Relaxed point defects in WSSe (P63mc)

Each is one defect in a periodic cell, named by the atoms that it adds and removes. Nearby atoms may have rearranged, and its site needn't be the most stable one. Unless it was free, the lattice is the bulk crystal's, which may come from another functional.

One W vacancy (S18Se18W17, charge -4), relaxed in r2SCAN+rVV10:
53
Lattice="9.7003 0 0 4.8501 8.4007 0 0 0 12.7922" pbc="T T T"
S 4.829 0.928 1.6
S 3.216 3.72 1.598
S 6.494 3.719 1.607
S 9.688 3.828 1.581
S 11.301 6.545 1.577
S 4.853 6.573 1.629
S 8.097 6.564 1.569
S 1.618 0.913 1.678
S 8.062 0.926 1.664
W 3.231 1.841 3.124
W 6.437 1.825 3.111
W 4.85 4.665 3.115
W 8.111 4.739 3.096
W 11.293 4.699 3.1
W 6.538 7.448 3.135
W 12.872 7.448 3.126
W 9.686 7.453 3.134
Se 9.69 3.696 4.721
Se 1.652 0.892 4.843
Se 4.843 0.932 4.832
Se 8.069 0.907 4.807
Se 3.211 3.731 4.797
Se 6.502 3.721 4.78
Se 11.302 6.516 4.839
Se 4.851 6.554 4.799
Se 8.104 6.527 4.851
S 3.231 1.872 8.116
S 6.47 1.868 8.115
S 9.701 1.873 8.123
S 4.85 4.672 8.125
S 8.087 4.672 8.117
S 11.313 4.667 8.112
S 6.47 7.468 8.12
S 9.702 7.469 8.129
S 12.931 7.473 8.118
W 1.626 0.936 9.65
W 8.08 0.941 9.649
W 4.852 0.951 9.649
W 3.227 3.738 9.652
W 6.478 3.734 9.653
W 9.703 3.751 9.655
W 4.853 6.548 9.654
W 8.082 6.535 9.658
W 11.329 6.527 9.653
Se 3.231 1.867 11.366
Se 6.468 1.863 11.369
Se 9.701 1.871 11.356
Se 4.851 4.669 11.356
Se 8.086 4.669 11.369
Se 11.316 4.667 11.372
Se 6.469 7.477 11.369
Se 9.708 7.47 11.363
Se 12.932 7.479 11.367

One W vacancy (S18Se18W17, charge -3, atomic moments summing to 0.8 μB), relaxed in r2SCAN+rVV10:
53
Lattice="9.7003 0 0 4.8501 8.4007 0 0 0 12.7922" pbc="T T T"
S 4.842 0.926 1.625
S 8.071 0.935 1.64
S 3.177 3.697 1.636
S 6.444 3.74 1.582
S 9.681 3.835 1.562
S 8.103 6.548 1.584
S 4.852 6.578 1.644
S 11.306 6.554 1.579
S 1.633 0.894 1.689
W 6.467 1.871 3.098
W 4.824 4.663 3.123
W 8.066 4.691 3.087
W 11.24 4.715 3.109
W 6.549 7.439 3.148
W 9.709 7.446 3.141
W 12.873 7.479 3.126
W 3.23 1.802 3.151
Se 9.684 3.661 4.704
Se 4.898 0.931 4.827
Se 8.144 0.947 4.782
Se 3.181 3.72 4.801
Se 6.468 3.73 4.795
Se 8.117 6.492 4.848
Se 4.843 6.56 4.801
Se 1.706 0.854 4.897
Se 11.317 6.534 4.851
S 3.232 1.872 8.115
S 6.469 1.872 8.117
S 9.701 1.875 8.119
S 4.85 4.674 8.121
S 8.084 4.672 8.118
S 11.313 4.671 8.114
S 6.467 7.471 8.12
S 9.698 7.473 8.123
S 12.932 7.476 8.116
W 1.622 0.939 9.647
W 4.853 0.948 9.647
W 8.086 0.942 9.648
W 3.231 3.741 9.647
W 6.473 3.74 9.65
W 4.852 6.548 9.65
W 11.325 6.539 9.648
W 9.703 3.747 9.651
W 8.083 6.54 9.653
Se 4.847 4.672 11.348
Se 3.23 1.869 11.357
Se 6.47 1.866 11.36
Se 9.701 1.873 11.354
Se 8.085 4.671 11.359
Se 11.316 4.672 11.359
Se 6.466 7.478 11.361
Se 9.704 7.474 11.354
Se 12.931 7.479 11.36

One W vacancy (S18Se18W17, charge -5, atomic moments summing to 0.8 μB), relaxed in r2SCAN+rVV10:
53
Lattice="9.7003 0 0 4.8501 8.4007 0 0 0 12.7922" pbc="T T T"
S 4.836 0.923 1.579
S 3.208 3.714 1.608
S 6.484 3.72 1.605
S 9.693 3.82 1.579
S 4.852 6.567 1.633
S 8.095 6.564 1.576
S 11.302 6.555 1.569
S 1.612 0.923 1.679
S 8.066 0.931 1.654
W 3.257 1.825 3.129
W 6.423 1.824 3.109
W 4.846 4.663 3.117
W 8.105 4.729 3.095
W 11.291 4.718 3.103
W 6.528 7.449 3.138
W 12.871 7.44 3.131
W 9.693 7.462 3.135
Se 9.693 3.685 4.728
Se 1.648 0.901 4.846
Se 4.855 0.927 4.85
Se 8.089 0.92 4.798
Se 3.206 3.726 4.796
Se 6.497 3.723 4.781
Se 4.851 6.546 4.806
Se 8.103 6.524 4.846
Se 11.302 6.524 4.851
S 3.232 1.872 8.114
S 6.468 1.864 8.11
S 9.705 1.876 8.123
S 4.853 4.672 8.119
S 8.084 4.671 8.113
S 11.315 4.668 8.113
S 6.462 7.465 8.113
S 9.704 7.471 8.126
S 12.93 7.479 8.111
W 1.631 0.928 9.646
W 8.078 0.943 9.648
W 3.234 3.739 9.65
W 6.474 3.728 9.648
W 4.845 6.545 9.649
W 4.851 0.951 9.65
W 9.701 3.757 9.653
W 8.078 6.538 9.652
W 11.332 6.53 9.652
Se 3.232 1.869 11.37
Se 6.47 1.86 11.378
Se 9.705 1.872 11.353
Se 4.857 4.668 11.366
Se 8.078 4.673 11.368
Se 11.317 4.668 11.371
Se 6.463 7.47 11.37
Se 9.71 7.472 11.366
Se 12.932 7.484 11.371

One interstitial S atom (S19Se18W18, charge -2), relaxed in r2SCAN+rVV10:
55
Lattice="9.7003 0 0 4.8501 8.4007 0 0 0 12.7922" pbc="T T T"
S 4.85 8.395 0.062
S 4.85 0.965 1.82
S 3.249 3.741 1.819
S 6.449 3.737 1.82
S 9.698 3.73 1.799
S 8.068 6.553 1.798
S 11.324 6.552 1.801
S 1.646 0.965 1.856
S 8.057 0.953 1.852
S 4.843 6.527 1.854
W 8.074 4.671 3.322
W 11.313 4.669 3.322
W 9.69 7.482 3.32
W 3.237 1.885 3.382
W 6.456 1.884 3.383
W 9.695 1.87 3.352
W 4.848 4.665 3.384
W 6.456 7.478 3.351
W 12.927 7.475 3.355
Se 9.698 3.757 5.023
Se 8.092 6.54 5.018
Se 11.294 6.536 5.022
Se 1.614 0.944 5.055
Se 4.849 0.931 5.053
Se 8.084 0.944 5.055
Se 3.219 3.756 5.054
Se 6.48 3.753 5.054
Se 4.849 6.549 5.055
S 9.701 1.841 7.909
S 3.251 1.862 7.944
S 6.458 1.858 7.943
S 4.85 4.644 7.938
S 8.049 4.636 7.89
S 11.348 4.638 7.889
S 6.459 7.46 7.909
S 9.702 7.484 7.888
S 12.943 7.46 7.904
W 1.62 0.925 9.445
W 8.094 0.919 9.443
W 9.7 3.744 9.371
W 4.852 6.53 9.441
W 8.103 6.51 9.375
W 11.308 6.515 9.379
W 4.86 0.918 9.466
W 3.241 3.73 9.464
W 6.467 3.725 9.464
Se 9.703 1.884 11.127
Se 8.104 4.663 11.113
Se 11.294 4.661 11.116
Se 6.501 7.436 11.122
Se 9.699 7.426 11.12
Se 12.899 7.434 11.122
Se 3.229 1.848 11.165
Se 6.48 1.845 11.167
Se 4.85 4.67 11.166

One interstitial S atom (S19Se18W18, charge -1, atomic moments summing to 0.8 μB), relaxed in r2SCAN+rVV10:
55
Lattice="9.7003 0 0 4.8501 8.4007 0 0 0 12.7922" pbc="T T T"
S 4.851 8.369 0.084
S 4.869 1.085 1.807
S 8.057 1.107 1.848
S 3.264 3.862 1.794
S 6.47 3.861 1.791
S 9.715 3.855 1.781
S 4.86 6.702 1.818
S 8.091 6.676 1.778
S 11.338 6.675 1.781
S 1.681 1.112 1.855
W 9.713 2 3.341
W 4.867 4.796 3.336
W 8.089 4.796 3.3
W 11.331 4.793 3.3
W 6.488 7.615 3.33
W 9.709 7.597 3.305
W 12.931 7.614 3.331
W 3.266 2.016 3.366
W 6.462 2.016 3.366
Se 4.867 1.044 5.043
Se 1.639 1.072 5.04
Se 8.096 1.073 5.039
Se 3.248 3.892 5.026
Se 6.484 3.889 5.027
Se 9.715 3.882 5.002
Se 4.865 6.679 5.012
Se 8.107 6.658 5.001
Se 11.317 6.654 5.003
S 8.054 4.505 7.915
S 11.311 4.504 7.915
S 6.449 7.333 7.92
S 12.916 7.334 7.916
S 9.683 7.372 7.904
S 3.228 1.743 7.963
S 6.445 1.74 7.961
S 9.684 1.711 7.951
S 4.834 4.518 7.956
W 9.681 3.608 9.425
W 4.834 6.402 9.448
W 8.092 6.38 9.396
W 11.28 6.384 9.399
W 1.616 0.786 9.469
W 4.841 0.806 9.482
W 8.063 0.783 9.467
W 3.219 3.606 9.484
W 6.457 3.601 9.484
Se 8.084 4.539 11.146
Se 11.279 4.539 11.145
Se 6.502 7.282 11.116
Se 9.68 7.308 11.135
Se 12.86 7.282 11.11
Se 3.214 1.727 11.185
Se 6.457 1.724 11.185
Se 9.686 1.714 11.161
Se 4.833 4.545 11.177

One interstitial Se atom (S18Se19W18, charge -2), relaxed in r2SCAN+rVV10:
55
Lattice="9.7003 0 0 4.8501 8.4007 0 0 0 12.7922" pbc="T T T"
Se 4.853 8.397 0.076
S 3.249 3.738 1.85
S 9.696 3.723 1.828
S 8.062 6.552 1.826
S 11.325 6.551 1.831
S 1.653 0.967 1.907
S 4.848 0.965 1.85
S 8.044 0.955 1.903
S 6.445 3.732 1.851
S 4.839 6.511 1.908
W 8.071 4.669 3.349
W 11.311 4.665 3.349
W 9.688 7.48 3.347
W 3.239 1.885 3.418
W 6.449 1.884 3.421
W 9.693 1.871 3.393
W 4.846 4.656 3.422
W 6.457 7.474 3.393
W 12.921 7.47 3.397
Se 8.093 6.535 5.047
Se 1.615 0.943 5.09
Se 4.846 0.926 5.085
Se 8.079 0.943 5.091
Se 3.214 3.754 5.086
Se 6.481 3.751 5.087
Se 9.696 3.758 5.051
Se 4.846 6.543 5.091
Se 11.286 6.53 5.051
S 9.704 1.849 7.871
S 3.261 1.868 7.915
S 6.454 1.863 7.914
S 4.852 4.641 7.908
S 8.047 4.637 7.857
S 11.354 4.64 7.858
S 6.465 7.46 7.873
S 9.705 7.489 7.856
S 12.941 7.461 7.868
W 9.702 3.754 9.331
W 8.112 6.509 9.337
W 11.304 6.514 9.343
W 1.627 0.93 9.401
W 4.863 0.919 9.439
W 8.092 0.924 9.4
W 3.244 3.733 9.437
W 6.468 3.727 9.436
W 4.854 6.528 9.398
Se 3.227 1.848 11.137
Se 6.487 1.845 11.138
Se 9.706 1.902 11.071
Se 4.853 4.678 11.137
Se 8.108 4.667 11.08
Se 11.294 4.663 11.085
Se 6.515 7.434 11.067
Se 9.701 7.426 11.091
Se 12.892 7.431 11.068

One interstitial Se atom (S18Se19W18, charge -1, atomic moments summing to 0.8 μB), relaxed in r2SCAN+rVV10:
55
Lattice="9.7003 0 0 4.8501 8.4007 0 0 0 12.7922" pbc="T T T"
Se 4.85 8.37 0.095
S 4.87 1.056 1.842
S 3.266 3.828 1.829
S 6.469 3.826 1.826
S 9.716 3.818 1.814
S 8.089 6.645 1.811
S 11.342 6.644 1.813
S 1.692 1.084 1.906
S 8.05 1.079 1.899
S 4.861 6.649 1.879
W 8.089 4.762 3.332
W 11.332 4.759 3.333
W 9.709 7.565 3.336
W 3.272 1.986 3.407
W 6.459 1.986 3.408
W 9.715 1.969 3.383
W 4.868 4.753 3.379
W 6.492 7.581 3.374
W 12.928 7.579 3.375
Se 9.716 3.851 5.036
Se 8.111 6.623 5.034
Se 11.313 6.619 5.036
Se 1.641 1.04 5.078
Se 4.868 1.008 5.079
Se 8.094 1.04 5.078
Se 3.245 3.859 5.066
Se 6.489 3.855 5.067
Se 4.866 6.641 5.052
S 9.684 1.749 7.91
S 3.233 1.78 7.928
S 6.439 1.777 7.926
S 4.833 4.548 7.922
S 8.05 4.536 7.878
S 11.314 4.535 7.879
S 6.451 7.365 7.881
S 9.682 7.408 7.866
S 12.912 7.366 7.877
W 1.62 0.821 9.424
W 4.841 0.839 9.45
W 8.057 0.818 9.421
W 9.68 3.648 9.383
W 4.833 6.433 9.404
W 8.097 6.41 9.352
W 11.273 6.414 9.356
W 3.219 3.64 9.452
W 6.455 3.634 9.452
Se 9.685 1.768 11.098
Se 4.833 4.583 11.145
Se 8.084 4.575 11.111
Se 11.277 4.574 11.111
Se 6.509 7.311 11.064
Se 9.679 7.339 11.1
Se 12.85 7.311 11.057
Se 3.21 1.758 11.152
Se 6.46 1.756 11.152

One interstitial W atom (S18Se18W19, charge +4, atomic moments summing to 1.9 μB), loosely relaxed in r2SCAN+rVV10:
55
Lattice="9.7003 0 0 4.8501 8.4007 0 0 0 12.7922" pbc="T T T"
S 1.656 0.952 1.566
S 4.876 0.957 1.563
S 8.088 0.953 1.56
S 3.273 3.74 1.565
S 6.478 3.741 1.563
S 9.722 3.759 1.552
S 4.874 6.526 1.56
S 8.118 6.538 1.555
S 11.327 6.537 1.553
W 9.712 1.896 3.049
W 12.933 7.462 3.049
W 3.274 1.885 3.09
W 6.465 1.89 3.091
W 4.873 4.655 3.092
W 8.094 4.668 3.081
W 11.34 4.667 3.079
W 6.501 7.457 3.051
W 9.718 7.482 3.08
Se 1.631 0.944 4.74
Se 8.112 0.938 4.749
Se 4.874 0.945 4.794
Se 3.256 3.746 4.794
Se 6.494 3.748 4.804
Se 9.722 3.75 4.776
Se 8.111 6.544 4.775
Se 11.337 6.543 4.772
Se 4.867 6.55 4.759
W 0.047 0.022 6.545
S 3.208 1.862 8.085
S 6.436 1.864 8.084
S 9.655 1.875 8.099
S 4.826 4.655 8.086
S 8.055 4.659 8.066
S 11.296 4.662 8.071
S 6.436 7.441 8.119
S 9.677 7.462 8.072
S 12.927 7.464 8.092
W 1.606 0.942 9.625
W 4.829 0.931 9.603
W 8.043 0.946 9.63
W 3.211 3.734 9.604
W 6.451 3.735 9.604
W 9.679 3.76 9.595
W 4.829 6.505 9.639
W 8.09 6.516 9.595
W 11.283 6.526 9.591
Se 3.209 1.862 11.306
Se 6.432 1.866 11.308
Se 9.672 1.878 11.303
Se 4.825 4.646 11.314
Se 8.066 4.664 11.302
Se 11.285 4.668 11.297
Se 6.457 7.454 11.305
Se 9.678 7.455 11.297
Se 12.894 7.456 11.304

One interstitial W atom (S18Se18W19, charge +3, atomic moments summing to 2.8 μB), relaxed in r2SCAN+rVV10:
55
Lattice="9.7003 0 0 4.8501 8.4007 0 0 0 12.7922" pbc="T T T"
S 1.643 0.951 1.571
S 4.859 0.955 1.575
S 8.071 0.952 1.568
S 3.257 3.735 1.575
S 6.461 3.734 1.575
S 9.708 3.758 1.561
S 4.859 6.518 1.568
S 8.105 6.533 1.561
S 11.312 6.533 1.559
W 3.258 1.882 3.109
W 6.45 1.885 3.11
W 9.702 1.892 3.064
W 4.856 4.645 3.111
W 8.081 4.667 3.1
W 11.327 4.666 3.098
W 6.488 7.457 3.065
W 9.704 7.477 3.097
W 12.92 7.46 3.064
Se 1.612 0.935 4.757
Se 4.858 0.937 4.811
Se 8.102 0.936 4.757
Se 3.239 3.741 4.813
Se 6.481 3.743 4.821
Se 9.709 3.745 4.791
Se 8.096 6.54 4.79
Se 11.324 6.54 4.787
Se 4.859 6.55 4.759
W 14.544 8.396 6.548
S 8.068 4.662 8.043
S 3.225 1.867 8.069
S 6.453 1.867 8.065
S 9.694 1.865 8.092
S 4.84 4.661 8.065
S 11.31 4.664 8.053
S 6.457 7.472 8.098
S 9.69 7.47 8.055
S 12.931 7.47 8.1
W 1.631 0.95 9.623
W 4.845 0.936 9.589
W 8.061 0.952 9.62
W 3.227 3.738 9.588
W 6.464 3.738 9.586
W 9.691 3.762 9.577
W 4.848 6.513 9.621
W 8.1 6.519 9.576
W 11.29 6.524 9.577
Se 3.235 1.872 11.302
Se 6.449 1.872 11.298
Se 9.69 1.885 11.297
Se 4.842 4.654 11.299
Se 8.081 4.668 11.286
Se 11.299 4.668 11.285
Se 6.475 7.456 11.295
Se 9.69 7.457 11.286
Se 12.909 7.457 11.291

S in place of one W atom (S19Se18W17, charge +2), loosely relaxed in r2SCAN+rVV10:
54
Lattice="9.7003 0 0 4.8501 8.4007 0 0 0 12.7922" pbc="T T T"
S 1.691 0.82 1.623
S 9.62 3.87 1.63
S 8.124 6.562 1.624
S 4.862 0.916 1.673
S 3.234 3.731 1.654
S 6.466 3.694 1.72
S 4.828 6.54 1.685
S 11.28 6.526 1.66
S 8.09 0.902 1.855
S 10.365 2.268 3.096
W 3.253 1.849 3.184
W 4.837 4.66 3.204
W 11.306 4.699 3.189
W 8.035 4.761 3.191
W 6.515 7.384 3.177
W 12.85 7.428 3.188
W 9.686 7.467 3.225
W 6.396 1.814 3.282
Se 1.575 0.843 4.842
Se 3.203 3.727 4.9
Se 6.458 3.739 4.907
Se 9.625 3.78 4.861
Se 4.824 6.545 4.874
Se 11.297 6.53 4.942
Se 8.094 6.55 4.95
Se 4.772 0.924 4.958
Se 7.958 0.898 4.973
S 3.228 1.866 8.059
S 6.467 1.855 8.057
S 9.693 1.862 8.059
S 4.846 4.662 8.06
S 8.082 4.662 8.057
S 11.31 4.661 8.057
S 6.459 7.467 8.061
S 9.696 7.466 8.062
S 12.933 7.469 8.061
W 1.615 0.94 9.577
W 4.855 0.939 9.575
W 8.083 0.933 9.578
W 3.233 3.735 9.576
W 6.47 3.731 9.571
W 9.704 3.734 9.578
W 4.851 6.538 9.579
W 8.084 6.535 9.574
W 11.321 6.538 9.574
Se 3.23 1.865 11.272
Se 6.466 1.863 11.278
Se 9.693 1.863 11.277
Se 4.847 4.662 11.27
Se 8.076 4.663 11.268
Se 11.314 4.666 11.27
Se 6.464 7.464 11.27
Se 9.697 7.464 11.268
Se 12.927 7.467 11.28

Se in place of one W atom (S18Se19W17, charge +2), relaxed in r2SCAN+rVV10:
54
Lattice="9.7003 0 0 4.8501 8.4007 0 0 0 12.7922" pbc="T T T"
S 1.724 0.784 1.627
S 9.602 3.909 1.633
S 8.123 6.564 1.632
S 4.843 0.915 1.666
S 8.001 0.858 1.722
S 3.226 3.727 1.671
S 6.468 3.707 1.722
S 4.841 6.543 1.693
S 11.266 6.513 1.658
W 3.261 1.846 3.205
Se 10.25 2.199 3.182
W 4.835 4.662 3.209
W 11.311 4.703 3.206
W 8.026 4.78 3.212
W 6.536 7.369 3.207
W 12.838 7.436 3.16
W 9.684 7.468 3.228
W 6.387 1.81 3.254
Se 1.661 0.805 4.932
Se 7.985 0.913 4.899
Se 3.209 3.732 4.911
Se 6.458 3.728 4.905
Se 9.63 3.862 4.943
Se 11.311 6.545 4.936
Se 4.815 6.554 4.873
Se 4.798 0.926 4.958
Se 8.11 6.551 4.977
S 3.232 1.865 8.055
S 6.469 1.855 8.05
S 9.694 1.861 8.054
S 4.848 4.664 8.054
S 8.083 4.663 8.053
S 11.312 4.663 8.052
S 6.461 7.465 8.056
S 9.698 7.466 8.057
S 12.934 7.47 8.054
W 1.618 0.939 9.571
W 4.857 0.939 9.57
W 8.084 0.934 9.574
W 3.235 3.737 9.569
W 6.471 3.732 9.565
W 9.705 3.734 9.571
W 4.852 6.54 9.573
W 8.085 6.536 9.569
W 11.323 6.539 9.569
Se 3.23 1.866 11.267
Se 6.467 1.864 11.271
Se 9.695 1.865 11.272
Se 4.848 4.664 11.264
Se 8.078 4.664 11.262
Se 11.315 4.666 11.264
Se 6.465 7.466 11.265
Se 9.699 7.464 11.262
Se 12.928 7.468 11.273

Se in place of one W atom (S18Se19W17, charge -2), loosely relaxed in r2SCAN+rVV10:
54
Lattice="9.7003 0 0 4.8501 8.4007 0 0 0 12.7922" pbc="T T T"
S 1.805 0.898 1.569
S 4.872 0.915 1.568
S 7.925 0.896 1.576
S 6.45 3.758 1.645
S 9.688 3.793 1.645
S 11.293 6.542 1.619
S 3.214 3.737 1.655
S 8.101 6.53 1.654
S 4.851 6.553 1.655
Se 9.718 1.236 3.122
W 3.356 1.85 3.167
W 6.353 1.885 3.162
W 4.829 4.676 3.167
W 8.075 4.674 3.157
W 11.295 4.707 3.162
W 12.854 7.431 3.172
W 6.527 7.471 3.168
W 9.707 7.487 3.178
Se 1.753 0.908 4.928
Se 4.874 0.918 4.94
Se 7.973 0.909 4.923
Se 3.209 3.747 4.853
Se 6.46 3.766 4.856
Se 9.686 3.768 4.868
Se 8.099 6.509 4.858
Se 11.296 6.522 4.894
Se 4.853 6.556 4.86
S 3.235 1.867 8.097
S 6.468 1.867 8.097
S 9.702 1.868 8.095
S 4.849 4.667 8.09
S 8.087 4.664 8.093
S 11.314 4.664 8.093
S 6.467 7.464 8.095
S 9.701 7.466 8.095
S 12.933 7.468 8.094
W 1.621 0.936 9.622
W 4.855 0.936 9.625
W 8.091 0.936 9.623
W 3.237 3.739 9.623
W 6.47 3.74 9.62
W 9.704 3.737 9.627
W 4.852 6.533 9.62
W 8.088 6.532 9.622
W 11.322 6.534 9.622
Se 3.234 1.866 11.323
Se 6.47 1.868 11.322
Se 9.702 1.865 11.327
Se 4.851 4.667 11.326
Se 8.083 4.663 11.328
Se 11.315 4.665 11.328
Se 6.466 7.462 11.319
Se 9.701 7.463 11.323
Se 12.935 7.465 11.322

Se in place of one W atom (S18Se19W17, charge +1, atomic moments summing to 0.9 μB), relaxed in r2SCAN+rVV10:
54
Lattice="9.7003 0 0 4.8501 8.4007 0 0 0 12.7922" pbc="T T T"
S 1.728 0.781 1.619
S 9.61 3.919 1.623
S 8.118 6.562 1.632
S 4.84 0.914 1.658
S 8.005 0.874 1.721
S 3.219 3.728 1.668
S 6.466 3.712 1.713
S 4.836 6.54 1.696
S 11.276 6.529 1.658
W 3.265 1.838 3.199
W 6.397 1.809 3.231
Se 10.251 2.2 3.167
W 4.83 4.656 3.205
W 11.304 4.712 3.201
W 8.03 4.773 3.205
W 6.527 7.375 3.2
W 12.848 7.442 3.181
W 9.685 7.468 3.223
Se 1.663 0.812 4.922
Se 4.815 0.926 4.948
Se 7.993 0.9 4.906
Se 3.205 3.725 4.906
Se 6.457 3.723 4.893
Se 9.627 3.857 4.931
Se 4.821 6.545 4.876
Se 11.306 6.541 4.935
Se 8.105 6.552 4.967
S 3.23 1.864 8.056
S 6.466 1.859 8.052
S 9.695 1.862 8.055
S 4.847 4.665 8.055
S 8.082 4.663 8.054
S 11.312 4.663 8.054
S 6.462 7.466 8.056
S 9.699 7.467 8.056
S 12.931 7.468 8.055
W 1.617 0.938 9.579
W 4.854 0.938 9.578
W 8.083 0.935 9.58
W 3.234 3.736 9.576
W 6.469 3.732 9.574
W 9.703 3.734 9.578
W 4.849 6.538 9.578
W 8.085 6.536 9.575
W 11.321 6.538 9.576
Se 3.23 1.866 11.274
Se 6.466 1.864 11.278
Se 9.695 1.865 11.279
Se 4.848 4.664 11.272
Se 8.078 4.665 11.269
Se 11.315 4.666 11.272
Se 6.463 7.464 11.271
Se 9.698 7.465 11.271
Se 12.929 7.467 11.279

Se in place of one W atom (S18Se19W17, charge -1, atomic moments summing to 0.8 μB), loosely relaxed in r2SCAN+rVV10:
54
Lattice="9.7003 0 0 4.8501 8.4007 0 0 0 12.7922" pbc="T T T"
S 1.794 0.894 1.572
S 4.861 0.916 1.606
S 7.927 0.895 1.585
S 11.296 6.545 1.619
S 3.218 3.741 1.657
S 6.461 3.755 1.656
S 9.689 3.8 1.664
S 4.85 6.548 1.657
S 8.097 6.538 1.655
Se 9.721 1.21 3.145
W 3.323 1.864 3.171
W 6.371 1.881 3.169
W 4.831 4.674 3.174
W 8.095 4.688 3.164
W 11.293 4.712 3.166
W 12.859 7.43 3.176
W 6.521 7.465 3.173
W 9.709 7.472 3.184
Se 1.752 0.9 4.936
Se 4.862 0.92 4.922
Se 7.969 0.905 4.924
Se 3.211 3.748 4.859
Se 6.468 3.761 4.86
Se 9.688 3.77 4.852
Se 8.095 6.522 4.872
Se 11.302 6.527 4.904
Se 4.852 6.552 4.867
S 3.234 1.867 8.092
S 6.469 1.867 8.091
S 9.701 1.868 8.091
S 4.85 4.666 8.088
S 8.086 4.665 8.088
S 11.314 4.665 8.088
S 6.467 7.465 8.091
S 9.701 7.465 8.09
S 12.934 7.467 8.09
W 1.62 0.936 9.617
W 4.856 0.936 9.616
W 8.09 0.937 9.618
W 3.236 3.739 9.616
W 6.472 3.739 9.616
W 9.704 3.738 9.619
W 4.854 6.535 9.616
W 8.088 6.534 9.617
W 11.322 6.534 9.616
Se 3.235 1.866 11.314
Se 6.468 1.867 11.314
Se 9.701 1.866 11.319
Se 4.85 4.666 11.316
Se 8.084 4.664 11.32
Se 11.316 4.665 11.319
Se 6.467 7.464 11.313
Se 9.702 7.464 11.314
Se 12.935 7.465 11.314

W in place of one S atom (S17Se18W19, charge +2), loosely relaxed in r2SCAN+rVV10:
54
Lattice="9.7003 0 0 4.8501 8.4007 0 0 0 12.7922" pbc="T T T"
W 1.647 0.95 1.381
S 4.859 0.909 1.606
S 8.08 0.916 1.599
S 3.219 3.745 1.605
S 6.472 3.733 1.595
S 9.734 3.744 1.592
S 4.838 6.536 1.598
S 11.325 6.534 1.6
S 8.112 6.551 1.592
W 3.198 1.841 3.114
W 9.738 1.849 3.091
W 6.467 1.862 3.13
W 4.852 4.66 3.128
W 8.084 4.661 3.117
W 11.319 4.691 3.141
W 9.728 7.447 3.139
W 6.476 7.501 3.089
W 12.915 7.451 3.134
Se 4.861 0.915 4.833
Se 8.094 0.919 4.823
Se 3.229 3.746 4.834
Se 6.48 3.738 4.822
Se 9.713 3.744 4.825
Se 4.847 6.543 4.821
Se 8.105 6.533 4.824
Se 1.617 0.93 4.872
Se 11.327 6.534 4.86
S 3.231 1.867 8.109
S 6.458 1.861 8.108
S 9.688 1.867 8.109
S 4.838 4.666 8.109
S 8.081 4.668 8.108
S 11.311 4.666 8.103
S 6.46 7.457 8.106
S 9.693 7.468 8.104
S 12.929 7.468 8.104
W 1.613 0.933 9.617
W 4.847 0.931 9.64
W 8.08 0.931 9.637
W 3.226 3.739 9.638
W 6.464 3.736 9.632
W 9.704 3.74 9.635
W 4.844 6.539 9.637
W 8.086 6.541 9.637
W 11.316 6.538 9.629
Se 3.208 1.854 11.337
Se 6.46 1.866 11.329
Se 9.706 1.857 11.335
Se 4.843 4.665 11.328
Se 8.077 4.665 11.328
Se 11.31 4.673 11.33
Se 6.459 7.48 11.335
Se 9.7 7.461 11.33
Se 12.922 7.463 11.329

W in place of one S atom (S17Se18W19, charge -2), loosely relaxed in r2SCAN+rVV10:
54
Lattice="9.7003 0 0 4.8501 8.4007 0 0 0 12.7922" pbc="T T T"
W 1.584 0.84 1.436
S 4.86 0.922 1.616
S 8.075 0.944 1.61
S 6.474 3.744 1.635
S 3.232 3.772 1.61
S 9.71 3.75 1.614
S 4.861 6.539 1.62
S 8.091 6.543 1.625
S 11.327 6.539 1.6
W 3.097 1.823 2.999
W 9.727 1.882 3.101
W 11.314 4.691 3.144
W 9.727 7.439 3.148
W 12.919 7.465 3.143
W 6.47 1.883 3.161
W 4.861 4.674 3.172
W 8.089 4.667 3.167
W 6.491 7.403 3.179
Se 1.629 0.937 4.846
Se 4.859 0.933 4.83
Se 8.088 0.932 4.839
Se 6.473 3.737 4.866
Se 9.711 3.744 4.881
Se 3.24 3.755 4.857
Se 4.825 6.544 4.875
Se 8.127 6.525 4.898
Se 11.33 6.536 4.864
S 3.238 1.867 8.082
S 6.46 1.862 8.073
S 9.694 1.867 8.073
S 4.846 4.668 8.086
S 8.087 4.67 8.091
S 11.318 4.664 8.08
S 6.462 7.46 8.064
S 9.703 7.464 8.085
S 12.928 7.471 8.085
W 1.613 0.916 9.589
W 4.861 0.929 9.615
W 8.078 0.944 9.611
W 3.224 3.743 9.614
W 6.468 3.722 9.61
W 9.718 3.73 9.613
W 11.318 6.526 9.613
W 4.857 6.55 9.612
W 8.079 6.559 9.611
Se 9.722 1.849 11.329
Se 3.21 1.852 11.326
Se 6.465 1.867 11.318
Se 4.853 4.667 11.303
Se 8.08 4.67 11.301
Se 11.317 4.669 11.321
Se 6.463 7.502 11.332
Se 9.706 7.464 11.321
Se 12.926 7.47 11.317
